Relaxed structures from a DFT study of an O vacancy near the interface of amorphous HfO2 on amorphous In3GaZn2O8

They can include metastable forms and reference structures, such as a clean host or a free molecule. Learned potentials proposed many of the starting structures, and made any amorphous part.

A periodic cell (Ga20Hf80In60O319Zn40, charge +1, net moment 1 μB), relaxed in HSE06:
519
Lattice="11 11 0 -11 11 0 0 0 26.6804" pbc="T T T"
O 4.359 5.796 0.324
In -9.271 9.283 0.28
In 1.707 9.272 0.267
O 4.335 16.803 0.324
O -5.953 11.046 0.541
O 5.066 11.037 0.481
Zn -3.787 18.105 0.635
O -7.519 8.31 0.728
O 3.473 8.29 0.676
Ga 0.817 4.098 0.752
Ga 0.848 15.081 0.753
O -0.49 5.418 0.933
O -0.469 16.404 0.908
In -1.371 1.85 0.953
In -1.34 12.817 0.95
O 0.411 7.804 1.118
Zn -5.955 12.89 1.143
Zn 5.085 12.882 1.098
O 0.454 18.797 1.128
O -3.906 16.253 1.33
O -3.971 5.322 1.431
Zn -4.103 7.413 1.425
O 7.395 9.749 1.45
O -3.574 9.685 1.465
O -2.146 7.368 1.567
O -2.1 18.368 1.555
In -1.396 9.409 1.797
In -1.43 20.424 1.789
O 0.608 2.63 1.93
O 1.959 5.111 1.939
In 4.988 9.464 1.858
O 0.686 10.239 1.891
In 1.925 11.948 1.914
O 0.609 13.585 1.902
O 0.683 21.233 1.912
In -6.16 9.539 1.971
In -9.115 11.969 1.971
O 1.946 16.067 1.979
In 3.618 6.6 2.056
In 3.66 17.54 2.11
Zn -3.789 11.43 2.296
In -2.111 5.286 2.361
Ga 0.714 6.479 2.406
Zn 7.221 11.436 2.381
O 3.577 13.151 2.431
Zn 5.931 15.134 2.429
Zn -5.033 15.177 2.422
In -2.08 16.273 2.358
Ga 0.74 17.464 2.415
O -1.776 11.425 2.484
O 9.237 11.441 2.477
O -7.442 13.194 2.466
O -4.552 13.332 2.51
O 6.445 13.288 2.526
O -1.829 3.225 2.772
O -5.625 7.645 2.76
O 3.133 10.382 2.838
O -1.813 14.215 2.776
O -7.903 10.433 2.936
Zn 3.023 3.889 3.231
O 2.105 7.379 3.272
Zn 3.04 14.815 3.275
O 2.119 18.369 3.281
O 4.666 5.201 3.374
O 4.609 16.048 3.438
O 5.75 10.646 3.534
O -5.243 10.739 3.545
O -0.51 5.979 3.663
In 1.542 9.287 3.68
O -0.528 17.011 3.655
In 1.502 20.258 3.687
Zn 4.185 11.785 3.821
O -0.751 9.102 3.879
Zn -6.81 11.86 3.877
O -0.81 20.112 3.876
In 0.009 3.367 4.013
Zn -3.228 13.441 3.977
Zn 7.771 13.478 3.985
In 0.018 14.319 4.004
O 0.653 1.287 4.312
O -3.106 5.634 4.251
O 0.658 12.258 4.31
O -3.125 16.591 4.255
In -1.074 11.112 4.529
In 9.917 11.138 4.518
In -1.852 18.401 4.625
O 1.869 4.038 4.726
In -5.248 6.587 4.666
In -1.781 7.4 4.675
O 7.118 8.073 4.665
In 5.732 6.493 4.782
O 1.854 14.984 4.754
O -3.74 8.109 4.856
O -3.006 11.675 4.944
O 7.966 11.668 4.919
In -4.398 9.942 5.318
In 6.587 9.911 5.323
O -7.554 12.32 5.536
O 3.453 12.262 5.488
O -1.201 3.672 5.64
O -1.18 14.654 5.642
O 3.809 6.88 5.692
O -9.208 9.294 5.74
O 1.826 9.292 5.734
O -3.934 14.082 5.697
O 7.067 14.096 5.699
O 3.809 17.908 5.669
Ga -2.918 4.661 5.865
Ga -2.876 15.615 5.872
In 2.596 16.255 6.219
In 2.578 5.228 6.261
O -6.299 9.708 6.3
O 4.716 9.679 6.333
In -9.496 12.06 6.266
In 1.515 12.084 6.259
O -4.691 5.52 6.354
O -4.652 16.478 6.425
Ga -7.688 8.468 6.506
Ga 3.316 8.456 6.519
O -0.371 11.006 6.534
O 10.604 11.008 6.521
O -1.211 18.916 6.519
O -1.112 7.897 6.557
Ga -6.761 11.394 6.935
Ga 4.239 11.382 6.915
In 7.605 12.399 6.947
Zn -5.484 14.561 6.934
Zn 5.504 14.587 6.886
Zn 0.299 9.147 6.979
In -3.381 12.403 6.963
Zn 0.241 20.136 6.955
O -3.588 10.343 7.201
O 7.419 10.322 7.183
O -5.441 12.553 7.414
O 5.551 12.551 7.391
O 3.845 4.263 7.522
O -2.193 5.287 7.464
O 0.997 5.474 7.506
O 3.827 15.25 7.493
O -2.172 16.266 7.47
O 1.01 16.499 7.476
In -0.447 3.935 7.675
In -0.413 14.944 7.678
O 0.832 2.212 7.919
Ga -1.858 7.019 7.95
O -8.288 11.25 7.92
O 2.72 11.255 7.913
O 0.847 13.22 7.92
Ga -1.869 18.007 7.94
O -1.94 2.282 8.062
O -1.925 13.289 8.071
Zn -4.648 6.046 8.176
O 2.788 8.085 8.243
Zn -4.637 17.012 8.241
O 2.799 19.093 8.237
In -0.705 11.554 8.576
In 10.283 11.554 8.573
O -3.468 7.537 8.743
O 7.527 7.528 8.745
O 6.323 15.068 8.807
O 0.443 20.731 8.84
O 0.466 9.741 8.865
O -4.677 15.047 8.853
Zn 1.457 6.697 8.993
Zn 1.467 17.704 8.974
In -3.976 9.643 9.092
In 7.018 9.631 9.085
O -0.597 6.995 9.296
O -0.602 17.999 9.279
Zn -5.576 12.306 9.438
Zn 5.412 12.303 9.413
Zn -8.885 12.9 9.361
Zn 2.124 12.907 9.364
In -8.418 9.751 9.532
In 2.6 9.758 9.534
In 4.294 15.451 9.545
In 4.29 4.442 9.586
O -5.988 10.374 9.572
O 5.012 10.369 9.567
In -2.995 3.338 9.748
O -1.97 10.021 9.736
O 9.016 10.022 9.731
O -3.706 12.229 9.726
O 7.281 12.233 9.713
O -0.981 4.207 9.794
O -5.739 6.401 9.831
In -2.972 14.33 9.758
O -0.964 15.212 9.798
O 5.258 6.393 9.865
O -7.031 13.426 9.887
O 3.979 13.44 9.884
O 2.649 16.642 10.247
O 2.644 5.64 10.26
Ga -0.509 8.78 10.264
Ga -0.518 19.779 10.253
O -0.593 1.173 10.523
O -0.58 12.18 10.524
O 1.316 8.023 10.717
O -8.707 11.418 10.741
O 2.31 11.426 10.742
O 1.311 19.029 10.7
Ga -1.212 5.88 10.782
Ga -1.206 16.883 10.778
In -4.003 7.035 10.99
In 6.998 7.035 11.017
In 3.772 18.161 11.137
O 1.638 2.942 11.188
O -3.002 5.247 11.164
In 3.761 7.161 11.156
O -4.365 9.051 11.161
O 6.636 9.052 11.159
In 8.501 11.561 11.247
O 1.645 13.946 11.186
O -2.994 16.25 11.17
O -1.845 7.641 11.328
In -2.479 11.559 11.256
O -1.841 18.643 11.324
O -7.439 9.126 11.538
O 3.566 9.131 11.537
Ga -5.848 10.109 11.534
Ga 5.156 10.112 11.536
In -0.404 3.005 11.58
In -0.392 14.01 11.588
O -2.502 2.684 11.766
O -2.488 13.685 11.775
Zn -10.259 11.364 11.854
Zn 0.754 11.366 11.852
In -7.455 12.894 11.921
In 3.557 12.906 11.921
O 4.039 4.053 12.099
In 2.019 4.761 12.113
O -0.212 9.673 12.088
O 4.039 15.055 12.103
In 2.025 15.767 12.105
O -0.211 20.668 12.083
O -0.137 5.208 12.169
O -5.589 11.866 12.215
O 5.419 11.868 12.214
O -0.133 16.216 12.169
O -5.6 6.737 12.546
O 5.398 6.737 12.561
In 1.307 8.309 12.791
In 1.313 19.305 12.78
Zn -2.959 4.193 12.905
Zn -2.956 15.193 12.911
O -2.951 10.683 13.028
O 8.053 10.683 13.027
In -1.892 8.782 13.082
In -1.883 19.782 13.084
O -0.175 1.508 13.162
O 2.591 6.582 13.169
O -0.174 12.504 13.161
O 2.592 17.583 13.163
Ga 4.967 5.078 13.272
Ga 4.967 16.084 13.269
O -8.385 11.996 13.567
O 2.618 12 13.563
O -5.801 9.849 13.675
O 5.202 9.849 13.67
O -4.613 15.083 13.802
O 6.387 15.088 13.799
O -0.312 7.476 13.86
O -0.307 18.474 13.859
O 1.235 3.926 13.959
Zn -5.136 8.04 13.981
Zn 5.87 8.044 13.986
O 1.232 14.925 13.95
O -3.278 7.732 14.1
O 7.728 7.728 14.096
Hf -4.644 11.41 14.207
Hf 6.36 11.411 14.206
Zn -7.629 10.357 14.333
Zn 3.375 10.361 14.328
O -1.81 4.588 14.418
Hf -0.034 5.568 14.374
O -1.814 15.592 14.427
Hf -0.035 16.565 14.374
O 2.227 19.761 14.648
Hf 1.194 2.024 14.69
O 2.229 8.762 14.653
Zn -1.211 11.741 14.705
Zn 9.791 11.733 14.704
Hf 1.195 13.027 14.685
O 4.315 5.295 15.008
O 4.315 16.3 15.005
O -5.79 12.924 15.101
O 5.213 12.926 15.094
Hf 3.134 6.992 15.344
Hf 3.127 17.994 15.344
O -10.505 10.954 15.399
O 0.493 10.958 15.396
O -2.928 11.468 15.384
O 8.075 11.458 15.388
Zn -2.712 6.716 15.574
Zn -2.713 17.714 15.576
O -0.551 2.444 15.667
O -6.114 7.976 15.676
O 4.891 7.975 15.677
O -0.55 13.454 15.665
O 1.483 5.916 15.821
Hf -5.177 14.897 15.776
Hf 5.823 14.902 15.77
O 1.48 16.907 15.821
O -5.13 10.77 16.191
O 5.866 10.766 16.18
O -8.531 13.375 16.235
O 2.466 13.383 16.23
O -0.994 5.95 16.253
O -7.875 10.715 16.291
O 3.123 10.72 16.284
O -0.997 16.948 16.262
Hf -1.744 3.865 16.439
O -4.05 5.454 16.389
O -3.518 13.813 16.398
O 7.484 13.813 16.389
O -4.047 16.449 16.397
Hf -1.745 14.865 16.453
Hf -9.625 9.74 16.681
Hf 1.376 9.74 16.669
Hf -6.657 12.212 16.849
Hf 4.344 12.217 16.839
O -3.362 7.944 17.064
O 7.643 7.941 17.07
Hf -5.191 8.937 17.2
Hf 5.815 8.941 17.198
O 2.491 7.83 17.269
Hf -3.218 11.923 17.313
Hf 7.786 11.927 17.314
O -6.332 14.399 17.349
O 4.666 14.401 17.34
O 2.477 18.83 17.262
O -0.202 8.297 17.377
O -0.206 19.297 17.385
O 0.144 4.124 17.6
Hf 0.645 6.424 17.641
O 0.136 15.125 17.613
Hf 0.643 17.423 17.641
O -1.533 10.696 17.662
O 9.471 10.697 17.673
Hf 2.022 3.324 17.91
Hf 2.019 14.326 17.907
O -1.747 2.094 18.239
O -2.362 4.667 18.219
O -1.747 13.094 18.233
O -2.372 15.662 18.245
Hf -3.918 6.03 18.35
Hf -1.959 8.819 18.337
O -5.054 12.278 18.332
O 5.944 12.278 18.317
Hf -1.957 19.821 18.346
O -5.69 7.402 18.439
O 5.31 7.399 18.432
Hf -3.923 17.033 18.357
O -6.505 9.905 18.531
O 4.496 9.903 18.526
O -3.779 10.03 18.525
O 7.222 10.033 18.52
O -9.708 10.684 18.48
O 1.294 10.677 18.469
O 2.188 5.192 18.714
O -7.632 12.9 18.684
O 3.367 12.9 18.672
O 2.182 16.195 18.711
O 0.905 2.148 19.128
O 0.907 13.141 19.121
Hf -0.511 0.582 19.228
Hf -0.508 11.579 19.213
O -5.024 15.825 19.348
O 5.983 15.82 19.334
Hf -0.943 3.694 19.431
Hf -7.373 8.161 19.404
Hf 3.618 8.158 19.377
Hf -5.756 14.005 19.444
Hf 5.241 14.006 19.437
Hf -0.947 14.692 19.444
O -0.306 5.894 19.508
O -2.647 7.202 19.494
O -0.311 16.901 19.516
O -2.653 18.203 19.508
O 1.508 7.736 19.751
O 1.516 18.744 19.768
O -0.98 9.501 19.994
Hf -5.105 10.704 20.029
Hf 5.902 10.711 20.025
O -0.979 20.502 20.003
Hf -8.501 11.694 20.093
Hf 2.506 11.686 20.075
O -4.165 13.469 20.516
O 6.833 13.456 20.496
Hf 1.536 5.795 20.631
Hf 1.534 16.796 20.632
O -1.164 1.962 20.7
O -2.273 4.524 20.731
O 3.631 6.581 20.657
O 2.727 9.725 20.737
O -6.479 12.05 20.733
O 4.523 12.054 20.715
O -1.16 12.947 20.686
O 3.631 17.57 20.659
O -8.281 9.738 20.759
O -2.249 15.521 20.79
O -5.934 9.042 20.916
O 5.085 9.043 20.907
O 0.494 4.01 21.035
O -10.362 11.208 21.006
O 0.646 11.199 20.992
O 0.499 14.999 21.031
Hf -1.692 6.364 21.133
O 4.306 14.706 21.149
Hf -1.696 17.377 21.146
Hf 0.714 9.092 21.181
O -6.694 14.695 21.158
Hf 0.709 20.098 21.197
O -3.682 10.656 21.387
O 7.329 10.668 21.379
O -8.694 12.941 21.725
O 2.311 12.933 21.703
O 0.117 6.993 21.887
O 0.108 18 21.891
Hf -3.526 14.51 22.002
Hf 7.479 14.517 21.973
Hf 0.32 2.168 22.075
O -2.959 7.625 22.09
Hf 0.329 13.142 22.056
O -2.954 18.643 22.11
Hf 4.4 5.498 22.21
Hf 4.396 16.51 22.232
O -4.586 5.24 22.384
O -4.585 16.241 22.395
O 2.268 5.651 22.536
O 2.257 16.653 22.536
Hf -7.1 9.166 22.607
Hf 3.91 9.157 22.58
Hf -2.779 9.533 22.649
Hf 4.157 13.17 22.638
Hf 8.207 9.56 22.669
Hf -6.846 13.159 22.658
O 1.971 8.577 22.817
O -0.763 9.409 22.789
O 1.962 19.582 22.837
O -0.775 20.421 22.81
O -2.133 5.396 23.076
O -6.785 11.061 23.135
O 4.208 11.051 23.1
O 6.193 13.396 23.237
O -2.072 13.621 23.239
O -2.151 16.416 23.164
O -2.104 2.65 23.256
O -6.218 7.398 23.281
O 4.8 7.376 23.283
O -4.794 13.373 23.271
O 4.053 4.071 23.645
O 4.037 15.067 23.636
O 0.6 0.698 23.726
O 0.611 11.684 23.716
O 0.423 3.267 23.819
Hf -3.729 6.607 23.799
Hf 1.341 6.885 23.802
O 0.47 14.247 23.798
Hf -3.734 17.637 23.804
Hf 1.35 17.882 23.813
O -2.366 10.921 24.232
O 8.625 10.946 24.25
O -3.705 8.665 24.256
O 7.247 8.707 24.264
Hf -1.279 4.243 24.538
O 3.221 12.842 24.549
Hf -1.218 15.168 24.506
Hf -3.432 12.688 24.65
Hf 7.545 12.752 24.641
O -7.793 12.852 24.569
Hf -0.472 10.255 24.677
Hf -0.486 21.273 24.694
O 3.763 9.221 24.828
O -0.057 5.931 24.913
O -7.255 9.238 24.864
O -4.851 11.209 24.948
O 6.143 11.252 24.902
O -0.096 16.927 24.891
O -5.243 5.829 24.998
O 5.794 5.83 25.029
O 2.809 6.315 25.045
O 2.801 17.329 25.049
O 0.6 8.52 25.237
Hf 4.14 11.139 25.239
Hf 1.165 1.921 25.261
Hf -6.863 11.15 25.279
Hf 1.197 12.898 25.258
O 0.59 19.521 25.258
O -2.924 14.517 25.434
O -2.967 3.55 25.459
O -2.577 6.273 25.482
Hf 4.476 7.404 25.538
Hf 3.811 4.359 25.598
Hf -6.514 7.418 25.591
Hf 3.859 15.362 25.604
O -2.661 17.492 25.599
Hf -3.694 9.9 26.073
Hf 7.306 9.999 26.068
O -0.143 0.598 26.199
O -0.416 3.149 26.213
O -1.692 9.167 26.213
O -0.137 11.575 26.185
O -0.386 14.126 26.193
Zn -4.305 15.523 26.248
O -1.693 20.208 26.234
O 2.144 3.536 26.281
Zn -4.236 4.72 26.304
O 2.174 14.523 26.275
Hf -0.969 7.132 26.363
O -5.786 14.18 26.409
O 5.272 14.221 26.421
Hf -0.883 18.155 26.362
O -4.947 8.318 26.546
O -8.614 11.33 26.53
O 2.388 11.311 26.484
O 6.004 8.366 26.577
O -3.03 11.989 26.614
O 7.966 12.013 26.589
